Relaxed structures: amorphous B44Si42Zr14 oxide

A learned potential made each cell by melting and quenching, and DFT then relaxed it at 0 K.

A cell of the glass, with its volume free (B16O64Si15Zr5), relaxed in r2SCAN+rVV10:
100
Lattice="11.2265 0 0 0 11.2265 0 0 0 11.2265" pbc="T T T"
O 8.62 0.552 0.081
O 6.734 1.942 0.178
O 0.263 5.912 0.191
O 10.323 10.163 0.222
O 4.171 0.657 0.38
Si 3.402 2.047 0.681
O 1.493 8.311 0.867
O 5.995 10.029 1.036
Si 4.431 10.412 0.955
Zr 7.081 8.379 1.142
B 10.068 9.537 1.418
B 11.016 6.066 1.454
O 8.934 8.8 1.568
O 9.841 5.451 1.788
B 1.348 7.859 2.149
O 3.314 2.397 2.274
O 0.476 6.829 2.399
O 10.932 9.698 2.434
O 3.728 10.395 2.409
O 5.539 3.141 2.625
O 7.739 3.995 2.554
O 6.35 7.366 2.614
B 6.447 4.142 2.913
Si 9.224 4.531 2.966
B 4.252 2.993 3.091
O 2.096 8.421 3.163
O 10.19 3.316 3.362
B 5.647 6.549 3.426
Si 2.712 9.889 3.526
O 5.926 5.233 3.575
O 1.452 10.855 3.85
Si 11.104 10.414 3.863
O 10.237 0.498 4.077
O 4.557 7.087 4.088
O 3.888 3.408 4.334
O 8.957 5.478 4.274
O 3.552 9.891 4.919
Zr 10.471 2.214 5.046
O 2.062 6.376 5.038
O 10.727 9.245 4.95
Si 3.603 6.691 5.309
B 9.233 5.163 5.563
O 10.405 4.439 5.849
O 8.76 2.176 5.929
Si 3.711 3.832 5.878
B 0.22 8.567 5.864
O 2.118 3.791 6.185
O 4.243 5.418 6.154
O 1.418 9.043 6.28
Si 2.958 9.431 6.342
Zr 0.927 5.408 6.415
O 11.014 7.38 6.444
O 8.34 5.558 6.512
O 3.719 7.921 6.467
O 0.127 1.305 6.665
O 4.661 2.949 6.812
B 8.267 1.541 7.029
O 6.922 1.56 7.179
O 6.564 7.357 7.549
O 3.023 10.491 7.526
Si 8 6.525 7.745
Si 5.56 2.062 7.831
O 9.078 0.879 7.941
O 2.238 5.989 7.887
B 10.539 7.267 7.906
Si 10.726 0.72 8.03
O 9.174 7.585 7.998
B 3.379 0.454 8.144
O 4.697 0.736 8.13
O 10.879 5.835 8.192
B 6.163 8.564 8.168
O 6.991 9.639 8.202
O 11.011 10.353 8.311
Zr 4.041 6.806 8.383
O 2.489 1.318 8.709
O 4.922 8.581 8.714
O 0.169 8.025 8.831
O 7.758 5.569 9.032
B 0.459 9.372 8.987
O 5.898 2.953 9.126
O 0.005 1.562 9.342
B 7.428 10.332 9.279
O 1.451 3.798 9.434
O 5.142 5.636 9.42
Zr 1.062 5.749 9.632
O 6.849 0.254 9.741
Si 1.475 2.184 9.659
O 1.516 9.647 9.829
O 2.695 7.22 10.024
O 8.468 9.78 10.021
Si 6.599 5.736 10.141
Si 5.863 3.121 10.732
B 7.387 0.92 10.826
Si 2.359 8.64 10.788
O 6.774 7.157 10.878
B 9.16 10.599 10.886
O 1.941 1.977 11.218
O 4.314 3.183 11.199
O 6.608 4.495 11.169
O 3.746 9.317 11.217

A cell of the glass, with its volume free (B16O64Si15Zr5), relaxed in r2SCAN+rVV10:
100
Lattice="11.092 0 0 0 11.092 0 0 0 11.092" pbc="T T T"
B 5.003 9.984 0.004
Zr 2.99 1.698 0.132
O 4.275 10.934 0.33
O 10.973 9.508 0.362
O 9.839 3.435 0.484
O 10.081 0.808 0.641
O 2.317 3.519 0.618
B 5.329 3.72 0.941
Si 1.98 5.086 0.876
O 5.197 2.318 0.984
Si 9.534 2.124 1.359
O 7.944 1.842 1.59
O 0.558 5.373 1.61
B 10.536 9.244 1.631
O 6.969 10.29 1.556
O 3.092 5.805 1.816
O 9.239 8.782 1.828
O 5.224 4.331 2.14
B 4.961 1.667 2.207
Si 7.306 0.608 2.388
O 3.619 1.479 2.369
O 5.456 7.011 2.55
Si 4.481 5.729 2.596
Si 7.969 9.412 2.565
O 0.285 9.533 2.661
B 0.05 4.893 2.776
O 10.127 2.241 2.854
O 5.912 1.16 3.013
O 1.479 1.475 3.096
O 9.873 5.235 3.114
O 8.365 10.866 3.365
B 2.764 1.174 3.464
O 0.811 4.007 3.518
O 7.649 5.753 3.536
Si 0.373 2.471 3.725
B 8.725 5.013 3.82
O 7.314 8.621 3.796
B 0.256 9.373 4.027
O 4.291 5.607 4.21
Zr 6.268 6.834 4.438
O 3.216 0.706 4.604
O 10.335 8.549 4.599
O 1.115 7.015 4.663
O 8.589 4.026 4.795
O 1.113 9.991 4.827
B 10.948 7.315 5.02
O 0.23 2.103 5.279
B 7.478 3.795 5.573
O 4.765 7.796 5.593
Zr 2.879 6.256 5.676
Zr 8.189 9.556 5.693
O 6.45 4.712 5.8
O 10.167 6.536 5.833
O 8.317 0.441 5.893
O 7.893 7.339 5.981
O 7.327 2.587 6.174
O 1.896 4.627 6.178
Zr 2.301 10.9 6.185
B 8.37 1.706 6.318
B 10.662 1.613 6.353
B 8.969 6.675 6.515
O 6.414 9.635 6.45
Si 5.037 8.853 6.799
O 0.079 0.448 6.877
O 9.546 2.197 6.867
O 3.784 9.854 6.894
O 4.329 5.64 7.033
Si 5.385 4.476 7.113
O 4.622 3.043 7.165
O 2.206 7.357 7.19
O 2.559 1.391 7.29
O 9.472 9.458 7.259
B 1.452 4.381 7.437
O 0.194 4.753 7.829
O 8.95 6.085 7.763
O 1.009 9.556 7.875
Si 10.649 10.33 7.875
Si 3.337 2.564 8.042
O 5.268 8.123 8.24
O 2.244 3.734 8.355
O 6.374 4.527 8.399
Si 1.373 8.025 8.35
Si 10.359 5.822 8.57
O 11.088 7.264 8.708
O 10.388 10.927 9.34
O 3.798 2.042 9.515
Si 5.411 7.612 9.732
O 2.285 8.144 9.689
Si 6.61 4.966 9.914
O 10.05 5.239 10.049
O 6.631 6.596 10.002
B 2.782 6.987 10.234
O 4.132 6.867 10.367
O 7.931 4.309 10.548
O 1.957 5.972 10.605
B 9.28 4.349 10.709
O 5.659 8.979 10.655
O 1.426 0.58 10.815
O 5.433 4.337 10.846
Si 11.053 10.999 10.816

A cell of the glass, with its volume free (B16O64Si15Zr5), relaxed in r2SCAN+rVV10:
100
Lattice="10.9385 0 0 0 10.9385 0 0 0 10.9385" pbc="T T T"
O 1.062 0.209 0.058
O 1.101 5.041 0.287
O 9.267 5.364 0.271
O 2.785 2.169 0.359
O 5.648 2.162 0.543
Si 1.213 1.707 0.587
O 9.056 7.699 0.579
O 6.484 7.444 0.71
O 8.196 1.371 0.928
O 4.098 4.43 1.021
B 9.489 6.466 1.031
O 2.761 9.396 1.231
Si 4.138 10.308 1.286
O 5.37 9.446 1.869
B 3.177 4.784 2.059
O 0.894 1.806 2.184
Zr 4.389 2.481 2.167
O 2.659 6.031 2.225
O 10.181 6.445 2.218
Si 5.953 7.968 2.168
O 9.589 10.519 2.245
B 1.994 8.988 2.311
O 0.703 9.402 2.329
O 3.943 0.58 2.357
Si 8.602 0.864 2.397
O 10.831 4.168 2.719
B 3.344 7.101 2.718
O 4.702 7.05 2.696
O 2.999 3.775 2.925
B 10.859 5.501 2.954
B 10.611 9.995 2.988
O 9.372 2.061 3.141
O 7.26 0.494 3.231
Si 10.882 2.637 3.211
O 7.468 5.024 3.17
O 2.577 8.142 3.204
O 5.841 3.186 3.326
O 7.081 7.888 3.307
B 6.499 4.293 3.712
O 0.55 5.995 4.088
O 10.604 10.085 4.368
O 0.412 2.324 4.724
Zr 7.677 6.499 4.659
Si 7.058 0.118 4.787
O 6.105 4.982 4.959
O 9.62 7.79 4.998
O 8.054 9.85 5.157
O 5.523 10.667 5.154
O 9.259 5.387 5.292
Si 10.496 6.394 5.293
Si 9.57 9.386 5.4
B 1.335 1.832 5.576
O 2.583 2.416 5.641
O 7.399 1.404 5.73
B 4.965 5.009 5.728
O 4.33 3.842 5.962
B 2.981 3.626 6.076
O 4.536 6.219 6.144
B 4.853 0.195 6.257
O 1.14 0.756 6.399
O 3.609 10.668 6.506
O 2.099 4.535 6.598
O 0.44 6.621 6.614
O 7.254 7.09 6.55
B 6.677 1.758 6.83
O 9.955 9.563 6.943
O 5.459 1.116 7.131
Si 2.332 0.214 7.398
Si 1.657 5.886 7.353
B 4.198 6.799 7.353
O 7.106 2.75 7.618
O 2.865 6.929 7.635
Si 6.761 6.747 8.038
O 5.178 7.203 8.197
B 9.412 9.75 8.19
O 6.829 5.155 8.335
O 1.832 9.912 8.291
O 8.164 10.338 8.333
O 2.807 1.406 8.394
O 9.344 4.174 8.407
Si 7.772 3.864 8.565
O 1.109 5.495 8.853
O 7.62 7.464 9.207
O 10.127 9.42 9.29
B 7.518 10.539 9.534
O 6.85 0.811 9.682
O 4.404 3.709 9.685
Zr 4.135 1.684 9.799
Zr 1.017 9.482 10.011
O 7.663 3.269 10.104
Zr 10.475 4.3 10.102
O 3.444 5.834 10.187
Si 1.853 6.082 10.281
O 1.464 7.604 10.469
B 4.028 4.648 10.56
O 7.501 9.654 10.562
O 0.104 2.538 10.686
Si 7.681 8.037 10.718
O 4.287 10.823 10.697
Si 7.115 1.942 10.843

A cell of the glass, with its volume free (B16O66Si16Zr5), relaxed in r2SCAN+rVV10:
103
Lattice="10.9128 0 0 0 10.9128 0 0 0 10.9128" pbc="T T T"
B 9.35 1.998 0.155
O 2.671 5.522 0.403
B 10.458 0.388 0.508
O 9.985 3.415 0.536
Zr 5.761 5.978 0.503
O 9.413 7.04 0.524
Si 1.816 9.575 0.481
O 6.692 8.02 0.59
B 2.42 4.184 0.697
O 0.336 10.231 0.688
O 1.697 8.001 0.932
O 4.293 7.352 1.009
O 6.063 0.289 1.103
Zr 5.165 9.45 1.131
O 9.458 1.012 1.245
O 7.617 5.203 1.163
Si 2.779 6.86 1.301
O 3.008 10.27 1.383
O 6.755 2.865 1.73
O 2.903 3.605 1.788
Si 8.85 6.129 1.756
B 10.299 3.841 1.888
Si 6.155 1.453 2.218
B 6.81 4.195 2.219
O 5.477 4.857 2.157
O 10.045 5.127 2.238
O 4.589 1.694 2.71
O 0.043 2.998 2.655
O 0.807 0.775 2.898
O 2.736 6.459 2.86
O 8.301 7.13 2.859
O 5.007 9.141 3.137
Zr 2.747 0.654 3.193
B 10.798 1.716 3.175
O 7.553 4.37 3.41
O 7.027 0.901 3.469
Zr 3.885 3.567 3.547
O 8.106 9.661 3.515
B 1.996 6.4 3.996
O 9.81 1.571 4.105
Si 8.338 8.162 4.096
B 7.563 10.77 4.135
O 2.688 2.296 4.338
O 2.957 10.098 4.443
O 1.305 7.457 4.477
O 2.017 5.127 4.576
Si 4.325 9.247 4.6
O 5.506 3.414 4.717
O 9.727 7.895 4.838
Si 7.017 3.957 4.887
O 7.149 7.807 5.146
O 4.024 7.802 5.311
Si 9.671 2.479 5.448
O 10.793 3.671 5.395
O 7.516 10.762 5.521
O 8.157 3.033 5.578
Si 0.147 7.526 5.645
O 5.243 10.092 5.625
O 6.863 5.265 5.807
Si 1.011 4.697 5.856
B 6.446 10.271 6.217
O 0.238 6.046 6.312
Si 6.975 6.742 6.357
O 10.097 1.554 6.668
O 0.349 8.644 6.77
O 2.087 4.09 6.922
Si 4.135 7.418 6.892
O 3.288 6.066 7.123
O 5.687 7.133 7.234
B 3.278 4.705 7.278
O 8.285 6.764 7.306
O 6.586 9.944 7.54
O 9.14 9.428 7.609
B 10.527 9.501 7.56
O 4.382 4.012 7.69
O 3.549 8.572 7.83
Zr 0.249 1.493 8.3
O 0.24 10.428 8.287
O 3.917 0.222 8.441
Si 7.939 10.175 8.4
O 2.165 1.783 8.451
O 8.141 0.847 8.614
B 8.487 6.971 8.609
O 6.585 2.692 8.673
B 3.406 1.434 8.824
O 10.576 3.441 8.844
Si 5.164 3.428 9.005
Si 3.65 9.656 9.019
O 9.766 7.009 9.081
B 7.603 1.959 9.241
O 7.422 7.092 9.52
O 4.181 2.288 9.599
O 2.239 9.64 9.848
O 7.758 9.454 9.867
O 5.371 4.68 10.021
O 4.788 9.296 10.087
Si 0.15 4.025 10.215
O 10.466 1.254 10.302
B 10.082 6.583 10.337
B 7.325 8.241 10.303
O 8.181 2.333 10.41
O 0.103 5.609 10.459
O 1.58 3.514 10.749

A cell of the glass, with its volume free (B16O64Si15Zr5), relaxed in r2SCAN+rVV10:
100
Lattice="10.8565 0 0 0 10.8565 0 0 0 10.8565" pbc="T T T"
O 5.477 1.467 0.088
O 9.037 1.467 0.055
B 5.387 5.501 0.15
B 7.673 4.566 0.214
O 3.563 0.007 0.32
O 0.227 3.935 0.675
O 10.409 7.445 0.679
B 4.693 0.63 0.851
Zr 8.335 8.726 0.98
O 5.048 4.86 1.303
O 8.224 4.762 1.452
Si 8.93 1.064 1.612
O 6.615 8.27 1.686
O 8.04 10.556 1.703
O 2.693 5.09 1.905
O 5.123 0.306 2.082
O 10.409 0.623 2.157
B 3.985 4.806 2.174
Si 0.095 7.546 2.253
O 1.441 8.395 2.265
O 1.58 2.34 2.46
O 8.271 2.26 2.462
Zr 0.996 4.228 2.5
Si 8.347 3.855 2.802
O 9.576 8.379 2.761
Si 0.918 0.991 2.948
Zr 5.791 9.592 2.972
O 2.086 10.738 2.958
O 0.276 6.209 3.077
O 3.99 8.82 3.119
Si 2.431 9.191 3.272
O 4.305 4.399 3.437
O 9.756 4.137 3.534
O 7.072 4.272 3.697
Si 5.604 3.951 4.281
O 5.474 2.339 4.352
Si 9.044 8.497 4.398
O 7.531 9.193 4.382
O 0.489 1.151 4.557
O 5.887 0.02 4.742
O 1.204 4.083 4.653
O 9.084 6.97 4.843
O 2.02 8.85 4.8
O 10.111 9.456 5.087
B 5.702 1.335 5.205
Zr 10.394 5.482 5.178
B 1.611 1.181 5.432
O 2.459 2.212 5.532
B 2.112 3.559 5.541
B 7.089 10.274 5.463
O 8.071 0.437 5.556
O 5.45 4.797 5.646
O 3.862 6.581 5.802
B 5.157 6.129 5.85
B 1.922 9.489 5.979
O 1.804 0.013 6.116
O 1.087 6.334 6.137
O 6.203 6.99 6.11
Zr 9.878 0.297 6.186
O 2.704 4.318 6.494
O 5.754 1.54 6.553
O 9.24 4.686 6.567
Si 2.582 5.955 6.619
O 6.711 9.656 6.658
O 7.387 3.265 6.783
O 10.779 1.96 6.962
B 7.998 4.469 7.084
O 2.002 8.841 7.172
B 6.422 2.481 7.306
Si 7.109 7.008 7.485
O 8.581 7.72 7.513
O 4.217 9.393 7.612
O 7.324 5.431 7.813
O 9.612 10.169 7.849
B 2.922 9.374 8.045
Si 5.797 9.425 7.951
B 10.471 2.426 8.19
O 2.914 6.333 8.157
O 6.214 7.938 8.503
Si 9.32 8.757 8.534
O 6.102 2.469 8.638
O 9.212 2.219 8.706
O 3.781 1.032 9.028
O 0.542 3.075 8.959
O 10.745 8.145 9.014
O 6.067 10.624 9.029
Si 5.375 1.217 9.339
O 2.542 9.879 9.264
O 10.825 5.601 9.59
Si 2.968 6.025 9.732
B 3.253 0.042 9.833
O 8.455 8.91 9.912
B 8.794 2.446 9.993
Si 0.762 4.229 10.044
O 2.362 4.546 10.01
Si 0.363 7.084 10.093
O 8.135 3.607 10.233
O 4.476 6.189 10.257
O 1.945 7.112 10.428
O 6.691 5.416 10.603

A cell of the glass, with its volume free (B16O64Si15Zr5), relaxed in r2SCAN+rVV10:
100
Lattice="11.3309 0 0 0 11.3309 0 0 0 11.3309" pbc="T T T"
O 8.809 6.933 0.075
O 2.307 2.3 0.348
O 10.533 8.605 0.338
O 0.529 11.026 0.314
Si 0.623 9.367 0.355
Zr 6.813 7.326 0.473
B 9.296 8.096 0.557
Si 9.229 2.041 0.989
O 6.217 3.272 0.96
O 9.066 3.644 1.002
B 6.676 4.555 1.009
B 10.979 0.261 1.231
O 10.785 1.627 1.2
O 8.284 8.798 1.291
B 3.086 2.601 1.413
O 1.417 9.005 1.717
O 5.346 7.476 1.814
O 4.04 1.75 1.909
B 8.806 4.65 1.874
O 3.002 3.869 1.958
O 7.502 5.128 1.963
O 10.22 10.802 2.022
O 6.312 10.996 2.047
O 8.218 1.354 2.051
Zr 5.956 1.572 2.306
Zr 8.222 10.574 2.387
O 9.784 5.173 2.627
O 3.063 6.317 2.814
Si 4.265 7.42 3.012
O 3.548 8.852 3.241
Si 2.002 9.341 3.19
Si 3.089 4.759 3.277
O 1.909 10.921 3.553
O 6.648 2.78 3.838
O 4.501 4.616 4.12
Si 9.886 5.872 4.057
O 11.255 6.735 4.054
O 1.942 4.296 4.341
O 8.082 10.397 4.319
O 5.079 6.939 4.352
O 8.677 6.93 4.407
O 1.177 8.664 4.404
O 5.412 0.998 4.536
O 2.134 1.926 4.515
B 5.232 5.631 4.706
B 0.07 7.946 4.684
B 6.057 2.21 4.888
Si 2.133 0.36 4.969
B 1.808 3.137 5.057
O 9.889 4.75 5.228
B 4.891 11.243 5.272
O 10.443 8.423 5.558
O 3.576 11.202 5.552
O 6.124 5.338 5.695
Si 7.361 10.19 5.742
O 5.735 10.258 5.664
Si 8.978 7.728 5.822
O 1.065 0.039 6.134
O 5.99 2.668 6.172
O 7.818 8.732 6.274
O 1.362 3.164 6.355
Si 6.467 4.129 6.7
O 7.785 0.013 6.795
Si 9.383 5.009 6.754
O 8.042 4.148 7.003
O 9.102 6.59 6.972
O 10.069 10.873 7.19
B 8.968 0.31 7.414
O 2.968 4.837 7.491
Si 0.33 10.967 7.535
Si 2.106 3.48 7.744
O 10.565 4.589 7.745
O 5.577 4.406 8.057
O 0.823 9.513 8.065
O 9 1.395 8.224
O 4.546 6.812 8.311
O 3.012 2.309 8.379
Si 4.19 5.258 8.46
O 2.457 7.897 8.522
B 3.811 7.94 8.562
O 0.592 0.691 8.72
B 10.957 3.825 8.79
O 4.445 9.11 8.86
O 0.977 3.594 8.95
B 1.55 8.829 8.988
Si 8.786 2.312 9.509
O 7.439 3.168 9.464
O 10.102 3.258 9.661
B 5.437 9.369 9.759
Zr 2.012 1.435 9.922
O 4.019 4.657 9.933
O 3.36 0.018 10.082
O 5.665 10.667 10.129
B 4.688 0.302 10.186
Zr 5.64 3.457 10.2
O 6.186 8.375 10.321
O 1.404 8.938 10.345
O 5.086 1.603 10.376
O 8.778 1.435 10.877
O 6.335 5.334 11.269
